Relaxed surfaces of SnGeO4 (P21/c)

Miller indices refer to the conventional cell with roughly a = 5.5 Å, b = 4.6 Å, c = 5.5 Å, beta = 112.9°. A slab's termination, or an adsorbate's site, needn't be the most stable one. Unless it was free, the lattice is the bulk crystal's, which may come from another functional.

A (11-1) slab (8 Ge, 32 O and 8 Sn atoms), relaxed in r2SCAN+rVV10:
48
Lattice="6.0879 0 0 -3.0322 6.4516 0 0 0 26.5384" pbc="T T F"
O 1.67 0.192 7.122
O 1.415 6.286 7.083
Sn 0.013 0.01 8.177
Ge 3.066 0.013 8.222
O 3.205 4.389 8.184
O 3.178 2.001 8.348
O -0.124 2.087 8.278
O -0.119 4.472 8.39
Sn 1.544 3.246 8.501
Ge 4.565 3.239 8.664
O 1.455 6.4 9.556
O 1.584 0.069 9.664
O 4.497 3.212 10.455
O 1.618 3.38 10.49
Ge 1.51 0.062 11.523
Sn 4.564 0.068 11.544
O 0.105 1.289 11.532
O 3.145 5.206 11.6
O 2.939 1.37 11.69
O -0.103 5.313 11.741
Sn 0.019 3.292 11.796
Ge 3.03 3.295 11.752
O 4.448 3.218 12.94
O 1.639 3.363 13.013
O 1.393 0.057 13.525
O 4.672 0.202 13.598
Sn 3.013 0.129 14.742
Ge 0.002 0.126 14.787
O 0.093 2.051 14.849
O 0.103 4.559 14.798
O 2.943 4.666 14.938
O 2.928 2.132 15.007
Sn -1.531 3.353 14.995
Ge 1.523 3.359 15.015
O 1.415 0.041 16.048
O 4.623 0.209 16.083
O 1.448 3.352 16.874
O -1.455 3.472 16.982
Ge 4.556 0.182 17.875
Sn 1.489 0.174 18.038
O 0.119 5.401 18.149
O -0.146 1.42 18.19
O 3.156 1.334 18.26
Ge -0.034 3.408 18.316
Sn 3.019 3.411 18.361
O 2.882 5.484 18.355
O 1.362 3.229 19.416
O -1.415 3.586 19.455

A (10-1) slab (6 Ge, 24 O and 6 Sn atoms), relaxed in r2SCAN+rVV10:
36
Lattice="4.6077 0 0 0 6.0879 0 0 0 27.4102" pbc="T T F"
O 4.034 4.382 6.995
O 3.808 1.622 7.123
Sn 4.537 6.045 7.977
Ge 4.446 3.027 8.096
O 0.948 1.622 8.798
O 1.013 4.483 8.904
O 3.121 5.977 9.416
O 3.282 3.139 9.504
Sn 2.262 1.511 10.312
Ge 2.262 4.584 10.316
O 1.47 3.152 11.214
O 1.308 5.998 11.189
O 3.785 1.423 11.653
O 3.602 4.676 11.718
Ge 4.564 0.012 12.579
Sn 4.572 3.056 12.572
O 0.92 1.434 13.443
O 0.754 4.688 13.491
O 3.057 2.951 13.92
O 3.224 0.117 13.967
Ge 2.26 1.54 14.831
Sn 2.268 4.583 14.838
O 1.298 2.963 15.692
O 1.481 0.129 15.757
O 3.612 1.641 16.221
O 3.773 4.487 16.196
Sn 4.566 0.041 17.098
Ge 4.566 3.055 17.094
O 0.978 4.501 17.906
O 0.817 1.663 17.995
O 3.317 3.156 18.506
O 3.251 6.018 18.612
Ge 2.142 4.613 19.314
Sn 2.233 1.594 19.433
O 1.504 6.017 20.287
O 1.73 3.257 20.415

A (010) slab (6 Ge, 24 O and 6 Sn atoms), relaxed in r2SCAN+rVV10:
36
Lattice="5.4394 0 0 -2.0456 5.0542 0 0 0 27.7113" pbc="T T F"
O 0.394 1.784 7.124
O 1.892 4.128 7.087
Sn 5.397 0.058 8.036
Ge 1.593 2.667 8.129
O 3.322 3.125 8.787
O 1.703 0.79 8.975
O 0.602 3.363 9.492
O 4.303 0.64 9.647
Ge 2.69 0.02 10.391
Sn 4.362 2.534 10.407
O -0.908 4.403 11.182
O 2.732 1.684 11.338
O 1.725 4.211 11.756
O 0.098 1.884 11.929
Sn 5.405 0.009 12.7
Ge 1.651 2.546 12.708
O 3.215 3.191 13.482
O 1.593 0.872 13.652
O 0.57 3.399 14.06
O 4.238 0.664 14.229
Ge 2.674 0.019 15.003
Sn 4.383 2.536 15.011
O -0.925 4.411 15.782
O 2.747 1.684 15.955
O 1.71 4.211 16.373
O 0.115 1.876 16.53
Sn 5.384 0.007 17.304
Ge 1.667 2.547 17.32
O 3.28 3.167 18.064
O 1.625 0.836 18.219
O 0.68 3.317 18.736
O 4.345 0.598 18.924
Ge 2.615 0.14 19.583
Sn 4.374 2.585 19.675
O 2.915 1.601 20.624
O -0.629 4.311 20.588

A (11-1) slab (12 Ge, 48 O and 12 Sn atoms), relaxed in r2SCAN+rVV10 with the first 24 atoms held:
72
Lattice="6.0879 0 0 -3.0322 6.4516 0 0 0 32.9887" pbc="T T F"
O 1.412 0.057 13.59
O 4.664 0.214 13.675
O 0.093 2.063 14.835
O 0.104 4.561 14.774
Ge -0.012 0.13 14.882
Sn 3.032 0.13 14.882
Sn -1.528 3.356 14.882
Ge 1.516 3.356 14.882
O 2.939 4.648 14.929
O 2.928 2.151 14.99
O 1.401 0.046 16.088
O 4.653 0.203 16.173
O 1.412 3.348 16.815
O -1.424 3.504 16.9
O 3.136 1.4 17.999
Sn 1.504 0.195 18.107
Ge 4.548 0.195 18.107
Ge -0.012 3.421 18.107
Sn 3.032 3.421 18.107
O 0.093 5.354 18.06
O -0.116 1.488 18.154
O 2.928 5.442 18.215
O 1.401 3.337 19.314
O -1.435 3.494 19.398
O 1.418 6.275 7.136
O 1.667 0.196 7.169
Sn 0.014 0.012 8.236
O 3.209 4.389 8.153
Ge 3.065 0.017 8.269
O 3.178 2.003 8.339
O -0.125 2.093 8.25
O -0.119 4.475 8.401
Sn 1.545 3.251 8.455
Ge 4.563 3.24 8.631
O 1.454 6.421 9.612
O 1.58 0.066 9.714
O 4.489 3.219 10.42
O 1.625 3.378 10.451
Ge 1.509 0.065 11.599
Sn 4.561 0.077 11.616
O 0.104 1.293 11.571
O 3.139 5.204 11.63
O 2.937 1.379 11.701
Sn 0.019 3.3 11.727
Ge 3.03 3.293 11.706
O -0.1 5.312 11.761
O 4.454 3.208 12.876
O 1.631 3.366 12.967
O 4.434 0.185 20.022
O 1.611 0.343 20.112
O 3.132 4.69 21.228
Sn -0.043 0.25 21.262
Ge 3.034 0.257 21.283
O 3.128 2.171 21.288
O -0.127 2.257 21.418
Ge -1.533 3.486 21.39
Sn 1.503 3.474 21.372
O -0.106 4.798 21.359
O 4.439 0.173 22.538
O 1.575 0.332 22.569
O -1.604 3.484 23.275
O 1.578 3.581 23.377
Ge 1.501 0.31 24.358
Sn 4.519 0.3 24.533
O 2.886 1.547 24.65
O 3.151 5.527 24.588
O 0.101 1.457 24.739
Ge 3 3.534 24.719
Sn -0.037 3.539 24.752
O -0.177 5.613 24.836
O 4.397 3.354 25.819
O 1.614 3.727 25.853
